Relaxed crystal structures

YRuSi2 (P21/m), relaxed in r2SCAN:
{"group": "P2_1/m", "cell": {"a": 4.412, "b": 4.003, "c": 8.16, "beta": 101.67}, "sites": [["Y", "2e", 0.0832, 0.25, 0.2016], ["Ru", "2e", 0.3831, 0.25, 0.6148], ["Si", "2e", 0.4665, 0.25, 0.909], ["Si", "2e", 0.8355, 0.25, 0.5094]]}

Ru4SiP (P21/m), relaxed in r2SCAN:
{"group": "P2_1/m", "cell": {"a": 5.963, "b": 3.865, "c": 6.897, "beta": 92.32}, "sites": [["Ru", "2e", 0.0342, 0.25, 0.1625], ["Ru", "2e", 0.5025, 0.25, 0.3357], ["Ru", "2e", 0.1487, 0.25, 0.5791], ["Ru", "2e", 0.6405, 0.25, 0.9374], ["Si", "2e", 0.7549, 0.25, 0.6137], ["P", "2e", 0.2525, 0.25, 0.8934]]}

RuIrSi (Pnma), relaxed in r2SCAN:
{"group": "Pnma", "cell": {"a": 5.382, "b": 3.977, "c": 7.416}, "sites": [["Ru", "4c", 0.0203, 0.25, 0.2038], ["Ir", "4c", 0.1611, 0.25, 0.5697], ["Si", "4c", 0.7122, 0.25, 0.6025]]}

Ir2RuSi (I4/mcm), relaxed in r2SCAN:
{"group": "I4/mcm", "cell": {"a": 5.201, "c": 8.046}, "sites": [["Ru", "4a", 0, 0, 0.25], ["Si", "4b", 0, 0.5, 0.25], ["Ir", "8h", 0.1847, 0.6847, 0]]}

Ru6SiP2 (P-62m), relaxed in r2SCAN:
{"group": "P-62m", "cell": {"a": 6.007, "c": 3.818}, "sites": [["Ru", "3f", 0.2648, 0, 0], ["Ru", "3g", 0.6034, 0, 0.5], ["P", "2c", "1/3", "2/3", 0], ["Si", "1b", 0, 0, 0.5]]}

Ru3SiP (P3m1), relaxed in r2SCAN:
{"group": "P3m1", "cell": {"a": 3.876, "c": 5.323}, "sites": [["Ru", "1a", 0, 0, 0], ["Ru", "1b", "1/3", "2/3", 0.6569], ["Ru", "1c", "2/3", "1/3", 0.3213], ["P", "1b", "1/3", "2/3", 0.2213], ["Si", "1c", "2/3", "1/3", 0.7846]]}

Ru3P2 (P-3m1), relaxed in r2SCAN:
{"group": "P-3m1", "cell": {"a": 3.791, "c": 5.527}, "sites": [["Ru", "1a", 0, 0, 0], ["Ru", "2d", "1/3", "2/3", 0.6625], ["P", "2d", "1/3", "2/3", 0.2327]]}

MoRuSi (Pnma), relaxed in r2SCAN:
{"group": "Pnma", "cell": {"a": 6.242, "b": 3.758, "c": 7.126}, "sites": [["Mo", "4c", 0.0228, 0.25, 0.1751], ["Ru", "4c", 0.148, 0.25, 0.5611], ["Si", "4c", 0.7682, 0.25, 0.6236]]}

ReRu3Si2 (P4/mmm), relaxed in r2SCAN:
{"group": "P4/mmm", "cell": {"a": 2.847, "c": 9.54}, "sites": [["Re", "1c", 0.5, 0.5, 0], ["Ru", "2g", 0, 0, 0.1939], ["Ru", "1b", 0, 0, 0.5], ["Si", "2h", 0.5, 0.5, 0.343]]}

Ru3OsSi2 (P4/mmm), relaxed in r2SCAN:
{"group": "P4/mmm", "cell": {"a": 2.835, "c": 9.562}, "sites": [["Os", "1c", 0.5, 0.5, 0], ["Ru", "2g", 0, 0, 0.195], ["Ru", "1b", 0, 0, 0.5], ["Si", "2h", 0.5, 0.5, 0.3438]]}

Ru4SiAs (P21/m), relaxed in PBE:
{"group": "P2_1/m", "cell": {"a": 5.424, "b": 4.07, "c": 7.459, "beta": 90.26}, "sites": [["Ru", "2e", 0.0146, 0.25, 0.2106], ["Ru", "2e", 0.5088, 0.25, 0.296], ["Ru", "2e", 0.1617, 0.25, 0.5654], ["Ru", "2e", 0.66, 0.25, 0.9257], ["Si", "2e", 0.7089, 0.25, 0.5949], ["As", "2e", 0.2105, 0.25, 0.9008]]}

Ru4SiP (Pmc21), relaxed in r2SCAN:
{"group": "Pmc2_1", "cell": {"a": 3.865, "b": 6.911, "c": 5.931}, "sites": [["Ru", "2a", 0, 0.9104, 0.018], ["Ru", "2a", 0, 0.3106, 0.1496], ["Si", "2a", 0, 0.3654, 0.756], ["Ru", "2b", 0.5, 0.5817, 0.9822], ["Ru", "2b", 0.5, 0.1699, 0.8625], ["P", "2b", 0.5, 0.1447, 0.2535]]}

Ru4SiP (Pmn21), relaxed in r2SCAN:
{"group": "Pmn2_1", "cell": {"a": 3.865, "b": 5.953, "c": 6.912}, "sites": [["Ru", "2a", 0, 0.7386, 0.163], ["Ru", "2a", 0, 0.288, 0.3423], ["Ru", "2a", 0, 0.9187, 0.5858], ["Ru", "2a", 0, 0.3678, 0.9351], ["Si", "2a", 0, 0.5227, 0.6239], ["P", "2a", 0, -0.0171, 0.9077]]}

Ru4SiP (P4mm), relaxed in r2SCAN:
{"group": "P4mm", "cell": {"a": 3.769, "c": 5.783}, "sites": [["Ru", "2c", 0.5, 0, 0], ["Ru", "1a", 0, 0, 0.3366], ["Si", "1a", 0, 0, 0.7324], ["Ru", "1b", 0.5, 0.5, 0.633], ["P", "1b", 0.5, 0.5, 0.2447]]}
